Relaxed surfaces of SrZrN2 (R-3m)

Miller indices refer to the conventional cell with roughly a = 3.4 Å, c = 17.7 Å. A slab's termination, or an adsorbate's site, needn't be the most stable one. Unless it was free, the lattice is the bulk crystal's, which may come from another functional.

A (10-14) slab (12 N, 6 Sr and 6 Zr atoms), relaxed in r2SCAN:
24
Lattice="3.3728 0 0 0 7.0837 0 0 0 27.9223" pbc="T T F"
Sr 1.686 2.195 7.631
N 0 4.32 7.859
N 0 0.255 8.083
Zr 1.686 5.74 8.075
N 1.686 5.864 10.144
Zr 0 0.404 10.262
Sr 0 3.811 10.311
N 1.686 1.84 10.431
N 0 0.422 12.593
Sr 1.686 5.491 12.711
Zr 1.686 1.918 12.778
N 0 3.467 12.923
N 1.686 2.011 14.999
Zr 0 3.56 15.144
Sr 0 7.07 15.211
N 1.686 5.056 15.329
N 0 3.638 17.492
Sr 1.686 1.666 17.611
Zr 1.686 5.074 17.66
N 0 6.697 17.778
N 1.686 5.223 19.84
Zr 0 6.821 19.848
N 1.686 1.158 20.064
Sr 0 3.283 20.291
